Relaxed surfaces of CsSb9Te7Hf8Si16Nb8 (Cm)

Miller indices refer to the conventional cell with roughly a = 10.3 Å, b = 10.3 Å, c = 21.2 Å, beta = 97.0°. A slab's termination, or an adsorbate's site, needn't be the most stable one. Unless it was free, the lattice is the bulk crystal's, which may come from another functional.

A (100) slab (3 Cs, 24 Hf, 24 Nb, 27 Sb, 48 Si and 21 Te atoms), relaxed in r2SCAN+rVV10 with the first 61 atoms held:
147
Lattice="10.2989 0 0 0 21.2414 0 0 0 31.2116" pbc="T T F"
Sb 2.575 1.256 12.655
Sb 7.724 1.256 12.655
Nb 0 2.444 12.805
Nb 5.149 2.444 12.803
Hf 2.575 6.462 13.309
Hf 7.724 6.462 13.309
Si 1.289 17.321 13.3
Si 3.862 17.314 13.298
Si 6.437 17.314 13.298
Si 9.01 17.321 13.3
Te 0 7.877 13.489
Te 5.149 7.879 13.487
Sb 0 13.726 14.147
Te 5.149 13.665 14.137
Si 3.861 4.247 14.327
Si 6.438 4.247 14.327
Si 1.287 4.251 14.329
Si 9.012 4.251 14.329
Hf 2.564 15.091 14.317
Hf 7.735 15.091 14.317
Nb 0 19.126 14.825
Nb 5.149 19.124 14.822
Sb 2.576 20.307 14.973
Sb 7.723 20.307 14.973
Sb 0 0.933 15.208
Sb 5.149 0.936 15.209
Nb 2.574 2.123 15.358
Nb 7.725 2.123 15.358
Hf 0 6.141 15.864
Hf 5.149 6.125 15.862
Si 1.288 16.996 15.854
Si 3.861 16.997 15.852
Si 6.438 16.997 15.852
Si 9.011 16.996 15.854
Te 2.574 7.557 16.042
Te 7.725 7.557 16.042
Cs 5.149 10.479 16.42
Te 2.573 13.375 16.695
Te 7.725 13.375 16.695
Si 1.287 3.93 16.882
Si 3.861 3.925 16.884
Si 6.438 3.925 16.884
Si 9.012 3.93 16.882
Hf 0 14.77 16.859
Hf 5.149 14.788 16.883
Nb 2.573 18.809 17.379
Nb 7.726 18.809 17.379
Sb 0 19.987 17.528
Sb 5.149 19.985 17.525
Sb 2.575 0.614 17.763
Sb 7.724 0.614 17.763
Nb 0 1.802 17.911
Nb 5.149 1.801 17.914
Hf 2.575 5.82 18.418
Hf 7.724 5.82 18.418
Si 1.287 16.672 18.406
Si 3.861 16.678 18.408
Si 6.438 16.678 18.408
Si 9.012 16.672 18.406
Te 0 7.236 18.595
Te 5.149 7.234 18.597
Te 5.149 7.757 7.716
Te 0 7.848 7.768
Sb 5.149 15.449 8.366
Si 1.279 18.006 8.366
Si 9.019 18.006 8.366
Si 3.836 18.059 8.42
Si 6.463 18.059 8.42
Hf 2.575 6.947 8.497
Hf 7.724 6.947 8.497
Te 0 14.475 8.877
Si 1.28 4.751 9.31
Si 3.876 4.754 9.307
Si 6.423 4.754 9.307
Si 9.019 4.751 9.31
Hf 2.505 15.849 9.298
Hf 7.793 15.849 9.298
Sb 2.572 20.865 9.638
Sb 7.727 20.865 9.638
Nb 0 19.736 9.786
Nb 5.149 19.764 9.789
Sb 0 1.68 9.925
Sb 5.149 1.683 9.938
Nb 2.579 2.729 10.354
Nb 7.72 2.729 10.354
Hf 0 6.726 10.757
Hf 5.149 6.736 10.752
Si 1.274 17.671 10.83
Si 3.863 17.688 10.833
Si 6.436 17.688 10.833
Si 9.025 17.671 10.83
Te 2.588 8.281 10.91
Te 7.711 8.281 10.91
Cs 0 11.165 10.97
Te 2.649 13.99 11.492
Te 7.65 13.99 11.492
Hf 5.149 15.444 11.716
Si 1.3 4.548 11.792
Si 8.999 4.548 11.792
Si 3.852 4.552 11.791
Si 6.447 4.552 11.791
Hf 0 15.384 11.757
Nb 2.572 19.483 12.289
Nb 7.727 19.483 12.289
Sb 0 20.706 12.393
Sb 5.149 20.707 12.397
Te 0 12.972 19.319
Sb 5.149 13.002 19.305
Si 1.284 3.573 19.435
Si 3.868 3.58 19.441
Si 6.431 3.58 19.441
Si 9.015 3.573 19.435
Hf 2.587 14.475 19.454
Hf 7.712 14.475 19.454
Nb 0 18.521 19.883
Nb 5.149 18.518 19.887
Sb 2.575 19.743 20.104
Sb 7.724 19.743 20.104
Sb 0 0.231 20.275
Sb 5.149 0.228 20.277
Nb 2.577 1.452 20.416
Nb 7.722 1.452 20.416
Hf 0 5.421 20.912
Hf 5.149 5.447 20.923
Si 1.286 16.461 20.947
Si 9.013 16.461 20.947
Si 3.869 16.446 20.96
Si 6.429 16.446 20.96
Te 2.56 6.708 21.334
Te 7.739 6.708 21.334
Cs 0 9.828 21.529
Hf 5.149 14.227 21.742
Hf 0 14.299 21.766
Si 1.264 3.207 21.958
Si 3.885 3.218 21.957
Si 6.414 3.218 21.957
Si 9.035 3.207 21.958
Nb 2.577 18.231 22.313
Nb 7.722 18.231 22.313
Te 2.539 13.36 22.508
Te 7.76 13.36 22.508
Nb 0 1.139 22.786
Nb 5.149 1.148 22.784
Sb 0 19.206 22.796
Sb 5.149 19.213 22.795
Sb 2.577 0.199 23.098
Sb 7.722 0.199 23.098

A (10-1) slab (3 Cs, 24 Hf, 24 Nb, 27 Sb, 48 Si and 21 Te atoms), relaxed in r2SCAN+rVV10 with the first 49 atoms held:
147
Lattice="10.2989 0 0 0 22.4191 0 0 0 29.9335" pbc="T T F"
Nb 2.576 3.767 13.03
Nb 7.723 3.767 13.03
Sb 0 2.643 13.437
Sb 5.149 2.64 13.438
Hf 0 17.465 13.442
Hf 5.149 17.492 13.456
Si 1.288 6.067 13.566
Si 3.863 6.07 13.563
Si 6.436 6.07 13.563
Si 9.011 6.067 13.566
Te 0 9.793 13.584
Te 5.149 9.794 13.581
Te 2.573 16.148 13.932
Te 7.725 16.148 13.932
Si 1.287 19.862 13.953
Si 3.861 19.869 13.952
Si 6.438 19.869 13.952
Si 9.012 19.862 13.953
Sb 2.573 0.871 14.08
Sb 7.725 0.871 14.08
Hf 2.575 8.452 14.068
Hf 7.724 8.452 14.068
Nb 0 22.168 14.485
Nb 5.149 22.171 14.487
Cs 5.149 13.445 15.007
Nb 5.149 4.644 15.448
Nb 0 4.645 15.451
Sb 2.575 3.52 15.858
Sb 7.724 3.52 15.858
Hf 2.585 18.347 15.873
Hf 7.714 18.347 15.873
Si 1.287 6.948 15.984
Si 3.861 6.944 15.983
Si 6.438 6.944 15.983
Si 9.012 6.948 15.984
Te 2.574 10.671 16.002
Te 7.725 10.671 16.002
Sb 5.149 17.055 16.343
Te 0 16.997 16.363
Si 1.289 20.744 16.371
Si 3.862 20.744 16.373
Si 6.437 20.744 16.373
Si 9.01 20.744 16.371
Sb 0 1.747 16.498
Sb 5.149 1.75 16.5
Hf 0 9.33 16.489
Hf 5.149 9.314 16.494
Nb 2.576 0.633 16.904
Nb 7.723 0.633 16.904
Te 2.575 15.002 8.239
Te 7.724 15.002 8.239
Sb 0 1.033 8.336
Sb 5.149 1.035 8.34
Nb 2.575 2.084 8.379
Nb 7.724 2.084 8.379
Te 5.149 7.731 8.589
Te 0 7.795 8.587
Si 1.308 4.259 8.781
Si 3.838 4.255 8.782
Si 6.461 4.255 8.782
Si 8.991 4.259 8.781
Hf 5.149 15.983 8.831
Hf 0 15.982 8.891
Sb 2.577 21.471 9.09
Sb 7.722 21.471 9.09
Si 1.304 18.326 9.179
Si 3.848 18.306 9.168
Si 6.451 18.306 9.168
Si 8.995 18.326 9.179
Hf 2.573 6.65 9.276
Hf 7.726 6.65 9.276
Nb 0 20.519 9.731
Nb 5.149 20.512 9.732
Cs 0 11.653 9.786
Nb 0 2.875 10.663
Nb 5.149 2.879 10.665
Sb 2.575 1.702 11.031
Sb 7.724 1.702 11.031
Hf 2.554 16.66 11.001
Hf 7.745 16.66 11.001
Si 1.289 5.157 11.145
Si 3.857 5.161 11.146
Si 6.442 5.161 11.146
Si 9.01 5.157 11.145
Te 2.573 8.893 11.129
Te 7.726 8.893 11.129
Sb 0 15.193 11.512
Te 5.149 15.173 11.465
Si 3.875 19.034 11.546
Si 6.424 19.034 11.546
Sb 0 0.057 11.637
Sb 5.149 0.054 11.636
Hf 0 7.569 11.6
Hf 5.149 7.58 11.584
Si 1.271 19.034 11.551
Si 9.027 19.034 11.551
Nb 2.574 21.318 12.076
Nb 7.725 21.318 12.076
Nb 2.574 5.496 17.86
Nb 7.725 5.496 17.86
Sb 0 4.338 18.293
Sb 5.149 4.335 18.295
Hf 5.149 19.209 18.341
Hf 0 19.283 18.336
Si 1.273 7.772 18.392
Si 3.875 7.771 18.397
Si 6.424 7.771 18.397
Si 9.026 7.772 18.392
Te 0 11.613 18.447
Te 5.149 11.62 18.46
Si 3.865 21.647 18.764
Si 6.434 21.647 18.764
Si 1.301 21.657 18.763
Si 8.998 21.657 18.763
Sb 2.573 2.69 18.912
Sb 7.726 2.69 18.912
Hf 2.575 10.13 18.93
Hf 7.724 10.13 18.93
Te 2.516 17.899 18.857
Te 7.783 17.899 18.857
Nb 0 1.509 19.275
Nb 5.149 1.508 19.277
Cs 0 15.129 20.083
Nb 0 6.288 20.206
Nb 5.149 6.292 20.207
Hf 2.619 20.151 20.623
Hf 7.68 20.151 20.623
Sb 2.574 5.334 20.843
Sb 7.725 5.334 20.843
Si 1.302 8.495 20.771
Si 3.854 8.507 20.778
Si 6.444 8.507 20.778
Si 8.997 8.495 20.771
Si 1.325 0.138 21.123
Si 8.974 0.138 21.123
Hf 0 10.792 21.091
Hf 5.149 10.825 21.093
Si 3.839 0.127 21.154
Si 6.46 0.127 21.154
Te 5.149 19.052 21.369
Nb 2.578 2.296 21.572
Nb 7.721 2.296 21.572
Sb 0 3.391 21.58
Sb 5.149 3.368 21.607
Sb 0 19.81 21.569
Te 2.557 11.832 21.655
Te 7.742 11.832 21.655

A (111) slab (2 Cs, 16 Hf, 16 Nb, 18 Sb, 32 Si and 14 Te atoms), relaxed in r2SCAN+rVV10 with the first 41 atoms held:
98
Lattice="7.2816 0 0 -1.8729 22.9784 0 0 0 29.8082" pbc="T T F"
Hf 0.001 7.128 12.701
Hf 3.642 7.112 12.694
Nb 1.767 21.027 12.726
Nb 5.409 21.023 12.724
Nb 1.82 2.687 12.757
Nb 5.463 2.687 12.757
Hf -0.062 16.57 12.765
Hf 3.595 16.57 12.766
Si 0.001 4.506 13.548
Si 3.642 4.502 13.547
Si 1.766 18.475 13.6
Si 5.408 18.477 13.603
Sb 0 0.863 13.948
Sb 3.641 0.864 13.949
Te 1.767 14.524 13.87
Te 5.408 14.553 13.881
Cs 3.649 11.136 14.45
Te 1.821 7.711 14.939
Te 5.463 7.71 14.94
Sb -0.052 21.391 14.869
Sb 3.587 21.389 14.869
Si 1.82 3.781 15.216
Si 5.462 3.781 15.216
Si -0.054 17.749 15.27
Si 3.587 17.753 15.27
Hf 0 5.676 16.04
Hf 3.641 5.677 16.04
Nb 1.819 1.237 16.095
Nb 5.462 1.237 16.095
Hf -0.061 15.114 16.119
Hf 3.594 15.132 16.127
Nb 1.766 19.571 16.061
Nb 5.408 19.577 16.064
Si 0 3.056 16.885
Si 3.64 3.053 16.883
Si 1.765 17.027 16.942
Si 5.409 17.03 16.942
Te 1.765 13.102 17.222
Sb 5.408 13.129 17.235
Sb 1.767 22.393 17.289
Sb 5.408 22.392 17.289
Te 1.816 9.85 7.661
Sb 5.465 1.389 8.098
Si 5.467 6.519 8.568
Si 1.817 6.404 8.679
Si -0.053 20.662 8.714
Si 3.593 20.567 8.78
Hf 0.123 8.392 9.371
Hf 3.514 8.386 9.367
Nb 1.831 22.427 9.439
Nb 5.347 22.433 9.438
Nb 5.471 4.11 9.499
Nb 1.809 4.079 9.595
Hf -0.064 18.068 9.626
Hf 3.6 18.02 9.682
Si -0.008 5.861 10.227
Si 3.65 5.852 10.221
Si 1.762 19.962 10.282
Si 5.419 19.971 10.282
Te 1.751 15.978 10.381
Sb 0.008 2.214 10.502
Sb 3.632 2.223 10.495
Sb 5.429 16.015 10.456
Te 5.457 9.232 11.351
Sb -0.051 22.849 11.484
Sb 3.588 22.858 11.55
Te 1.82 9.142 11.58
Si 1.82 5.192 11.907
Si 5.464 5.199 11.889
Si -0.051 19.225 11.998
Si 3.586 19.24 12.005
Te 5.46 6.273 18.219
Sb -0.054 20.01 18.283
Sb 3.595 20.001 18.328
Si 5.46 2.279 18.532
Te 1.82 6.199 18.51
Si -0.031 16.354 18.505
Si 1.823 2.302 18.62
Si 3.594 16.357 18.673
Nb 1.744 18.149 19.295
Nb 5.442 18.143 19.33
Hf -0.106 4.196 19.387
Hf 3.747 4.195 19.385
Hf -0.023 13.749 19.394
Nb -0.053 22.742 19.378
Nb 3.592 22.747 19.373
Hf 3.525 13.757 19.452
Si -0.016 1.567 20.096
Si 3.654 1.56 20.102
Cs 5.447 9.81 20.104
Si 1.683 15.726 20.139
Si 5.53 15.676 20.113
Te 1.725 11.877 20.736
Sb 1.779 20.836 20.765
Sb 5.423 20.864 20.761
Sb -0.053 17.57 21.511
Te 5.46 4.574 21.601
Te 5.33 13.575 21.679

A (010) slab (3 Cs, 24 Hf, 24 Nb, 27 Sb, 48 Si and 21 Te atoms), relaxed in r2SCAN+rVV10 with the first 49 atoms held:
147
Lattice="10.2966 0 0 -2.6513 21.0753 0 0 0 30.5529" pbc="T T F"
Sb 2.575 0.943 13.35
Nb 5.149 2.139 13.349
Hf 2.574 6.189 13.35
Hf 7.723 6.189 13.35
Te 5.149 7.616 13.349
Te 5.071 13.471 13.349
Hf 2.497 14.876 13.339
Nb 5.071 18.948 13.349
Sb 7.645 20.134 13.349
Sb 7.723 0.943 13.35
Nb 0 2.139 13.351
Te 0 7.616 13.35
Te -0.078 13.471 13.351
Hf 7.645 14.876 13.36
Nb -0.078 18.948 13.351
Sb 2.497 20.134 13.351
Si 1.287 4.122 14.638
Si 3.86 4.119 14.636
Si 6.437 4.118 14.636
Si 9.011 4.122 14.638
Si -1.364 16.958 14.637
Si 1.209 16.955 14.638
Si 3.782 16.959 14.636
Si 6.358 16.962 14.636
Sb 0 0.94 15.925
Sb 5.149 0.944 15.925
Nb 2.573 2.139 15.925
Nb 7.724 2.139 15.925
Hf 0.001 6.189 15.925
Hf 5.149 6.173 15.925
Te 2.574 7.617 15.925
Te 7.724 7.616 15.925
Cs 5.159 10.563 15.925
Te 2.497 13.439 15.925
Sb 7.647 13.501 15.925
Hf -0.089 14.876 15.925
Hf 5.081 14.896 15.925
Nb 2.495 18.941 15.925
Nb 7.646 18.943 15.925
Sb -0.076 20.135 15.925
Sb 5.069 20.133 15.925
Si 1.287 4.122 17.212
Si 3.86 4.119 17.213
Si 6.437 4.118 17.213
Si 9.011 4.122 17.211
Si -1.364 16.958 17.212
Si 1.209 16.955 17.212
Si 3.782 16.959 17.213
Si 6.358 16.962 17.213
Te 5.148 6.908 7.635
Te -0.098 14.14 7.603
Te 5.088 14.231 7.582
Te 0 7.003 7.667
Sb 2.576 1.092 8.02
Sb 7.72 1.089 8.026
Sb 2.497 19.959 8.001
Sb 7.643 19.97 7.989
Nb 0 2.09 8.401
Nb 5.148 2.098 8.399
Hf 7.642 14.987 8.44
Nb -0.079 18.99 8.39
Nb 5.071 18.986 8.391
Hf 2.576 6.096 8.452
Hf 7.721 6.097 8.452
Hf 2.496 14.948 8.458
Si 1.299 4.029 9.496
Si 3.849 4.032 9.505
Si 6.448 4.032 9.504
Si 8.998 4.029 9.495
Si -1.375 17.056 9.506
Si 1.215 17.053 9.502
Si 3.775 17.051 9.508
Si 6.367 17.054 9.513
Cs 0.01 10.58 9.64
Te 2.578 7.695 10.718
Te 7.72 7.696 10.717
Sb 2.5 13.422 10.731
Te 7.643 13.377 10.697
Hf 5.059 14.908 10.749
Sb 0 0.871 10.781
Sb 5.148 0.871 10.779
Nb 2.575 2.106 10.821
Nb 7.721 2.107 10.822
Hf 0 6.151 10.768
Hf 5.148 6.161 10.756
Hf -0.069 14.921 10.763
Nb 2.497 18.975 10.824
Nb 7.643 18.975 10.822
Sb -0.078 20.203 10.78
Sb 5.071 20.205 10.781
Si 1.282 4.103 12.054
Si 3.868 4.106 12.055
Si 6.429 4.107 12.055
Si 9.015 4.103 12.055
Si -1.363 16.974 12.061
Si 1.204 16.975 12.056
Si 3.79 16.971 12.056
Si 6.353 16.97 12.061
Sb 2.573 0.876 18.545
Sb 7.722 0.876 18.546
Nb 0 2.13 18.502
Nb 5.148 2.133 18.49
Hf 2.576 6.238 18.526
Hf 7.72 6.237 18.526
Te -0.001 7.64 18.533
Hf 7.646 14.812 18.502
Hf 2.501 14.898 18.535
Nb -0.079 18.959 18.463
Nb 5.073 18.958 18.468
Sb 7.645 20.203 18.544
Te 5.149 7.636 18.554
Te -0.004 13.422 18.584
Te 5.001 13.418 18.601
Sb 2.497 20.201 18.552
Si 1.296 4.106 19.705
Si 3.858 4.109 19.717
Si 6.435 4.11 19.717
Si 8.999 4.106 19.705
Si -1.379 16.979 19.691
Si 1.21 17.005 19.704
Si 3.786 17 19.709
Si 6.369 16.972 19.696
Nb 2.583 2.173 20.971
Nb 7.712 2.176 20.972
Hf 0 6.077 21.023
Hf -0.146 15.009 20.997
Hf 5.137 14.99 21.013
Nb 2.499 18.923 21.01
Nb 7.643 18.873 20.968
Hf 5.143 6.082 21.055
Cs -0.163 10.513 21.066
Te 2.558 7.408 21.306
Te 7.73 7.392 21.312
Te 7.654 13.578 21.263
Sb -0.097 19.984 21.271
Sb 5.09 19.987 21.275
Sb 5.148 1.219 21.371
Sb -0.001 1.423 21.531
Sb 2.488 14.455 21.862
Si 1.292 4.045 22.165
Si 3.858 4.012 22.175
Si 6.433 4.012 22.175
Si 9.005 4.045 22.166
Si -1.376 17.033 22.178
Si 6.374 17.022 22.18
Si 1.198 17.054 22.151
Si 3.807 17.061 22.155
